Relaxed structures: Zr5AgSn3

One point defect at a time was put into Zr5AgSn3: Zr vacancy (14-fold site); Ag vacancy; Sn vacancy. The perfect cell has 36 atoms. Its lattice was held, and the atoms relaxed.

Zr5AgSn3 (P63/mcm), relaxed in PBEsol:
{"group": "P6_3/mcm", "cell": {"a": 8.653, "c": 5.856}, "sites": [["Ag", "2b", 0, 0, 0], ["Sn", "6g", 0, 0.3768, 0.75], ["Zr", "4d", "1/3", "2/3", 0], ["Zr", "6g", 0, 0.2838, 0.25]]}

A neutral Zr vacancy (14-fold site) in Zr5AgSn3 (P63/mcm), 36-atom cell, relaxed in r2SCAN:
{"group": "P312", "cell": {"a": 8.731, "c": 11.852}, "sites": [["Ag", "1a", 0, 0, 0], ["Ag", "1b", 0, 0, 0.5], ["Ag", "2g", 0, 0, 0.2478], ["Sn", "6l", 0.0027, 0.3786, 0.3742], ["Sn", "6l", 0.3768, 0.0027, 0.8745], ["Zr", "1d", "1/3", "2/3", 0.5], ["Zr", "1e", "2/3", "1/3", 0], ["Zr", "1f", "2/3", "1/3", 0.5], ["Zr", "2h", "1/3", "2/3", 0.2421], ["Zr", "2i", "2/3", "1/3", 0.2516], ["Zr", "6l", 0.0013, 0.2875, 0.1245], ["Zr", "6l", 0.2843, 0.0008, 0.6238]]}

A neutral Zr vacancy (14-fold site) in Zr5AgSn3 (P63/mcm), 36-atom cell, relaxed in PBEsol:
{"group": "P312", "cell": {"a": 8.653, "c": 11.712}, "sites": [["Ag", "1a", 0, 0, 0], ["Ag", "1b", 0, 0, 0.5], ["Ag", "2g", 0, 0, 0.2481], ["Sn", "6l", 0.0027, 0.3788, 0.3745], ["Sn", "6l", 0.3771, 0.0025, 0.8749], ["Zr", "1d", "1/3", "2/3", 0.5], ["Zr", "1e", "2/3", "1/3", 0], ["Zr", "1f", "2/3", "1/3", 0.5], ["Zr", "2h", "1/3", "2/3", 0.2421], ["Zr", "2i", "2/3", "1/3", 0.2515], ["Zr", "6l", 0.0009, 0.2862, 0.1249], ["Zr", "6l", 0.2837, 0.0007, 0.6246]]}

A neutral Ag vacancy in Zr5AgSn3 (P63/mcm), 36-atom cell, relaxed in r2SCAN:
{"group": "P-31m", "cell": {"a": 8.731, "c": 11.852}, "sites": [["Ag", "1b", 0, 0, 0.5], ["Ag", "2e", 0, 0, 0.2662], ["Sn", "6k", 0, 0.3717, 0.3698], ["Sn", "6k", 0, 0.3883, 0.8743], ["Zr", "2c", "1/3", "2/3", 0], ["Zr", "2d", "1/3", "2/3", 0.5], ["Zr", "4h", "1/3", "2/3", 0.2507], ["Zr", "6k", 0, 0.2601, 0.1155], ["Zr", "6k", 0, 0.2911, 0.623]]}

A neutral Ag vacancy in Zr5AgSn3 (P63/mcm), 36-atom cell, relaxed in PBEsol:
{"group": "P-31m", "cell": {"a": 8.653, "c": 11.712}, "sites": [["Ag", "1b", 0, 0, 0.5], ["Ag", "2e", 0, 0, 0.266], ["Sn", "6k", 0, 0.3717, 0.3692], ["Sn", "6k", 0, 0.3887, 0.8741], ["Zr", "2c", "1/3", "2/3", 0], ["Zr", "2d", "1/3", "2/3", 0.5], ["Zr", "4h", "1/3", "2/3", 0.2507], ["Zr", "6k", 0, 0.2593, 0.1152], ["Zr", "6k", 0, 0.2907, 0.6226]]}

A neutral Sn vacancy in Zr5AgSn3 (P63/mcm), 36-atom cell, relaxed in r2SCAN:
{"group": "Amm2", "cell": {"a": 11.852, "b": 15.123, "c": 8.731}, "sites": [["Ag", "4c", 0.112, 0, 0.0464], ["Ag", "4c", 0.3372, 0, 0.9436], ["Sn", "2b", 0.5, 0, 0.6154], ["Sn", "4c", 0.255, 0, 0.382], ["Sn", "4d", 0, 0.1754, 0.1857], ["Sn", "4e", 0.5, 0.194, 0.1955], ["Sn", "8f", 0.2511, 0.1818, 0.8091], ["Zr", "2a", 0, 0, 0.3671], ["Zr", "2b", 0.5, 0, 0.2506], ["Zr", "4c", 0.1759, 0, 0.6978], ["Zr", "4d", 0, 0.1402, 0.842], ["Zr", "4e", 0.5, 0.1361, 0.8751], ["Zr", "8f", 0.1255, 0.1778, 0.4996], ["Zr", "8f", 0.2588, 0.1421, 0.1449], ["Zr", "8f", 0.3753, 0.1682, 0.4984]]}

A neutral Sn vacancy in Zr5AgSn3 (P63/mcm), 36-atom cell, relaxed in PBEsol:
{"group": "Amm2", "cell": {"a": 11.712, "b": 14.987, "c": 8.653}, "sites": [["Ag", "4c", 0.1126, 0, 0.0551], ["Ag", "4c", 0.3374, 0, 0.9456], ["Sn", "2b", 0.5, 0, 0.6133], ["Sn", "4c", 0.256, 0, 0.3794], ["Sn", "4d", 0, 0.1752, 0.1855], ["Sn", "4e", 0.5, 0.1944, 0.194], ["Sn", "8f", 0.2511, 0.1817, 0.8085], ["Zr", "2a", 0, 0, 0.3791], ["Zr", "2b", 0.5, 0, 0.2475], ["Zr", "4c", 0.1783, 0, 0.6978], ["Zr", "4d", 0, 0.1372, 0.8409], ["Zr", "4e", 0.5, 0.1358, 0.8734], ["Zr", "8f", 0.1254, 0.1776, 0.4994], ["Zr", "8f", 0.259, 0.1432, 0.1434], ["Zr", "8f", 0.3749, 0.168, 0.4971]]}
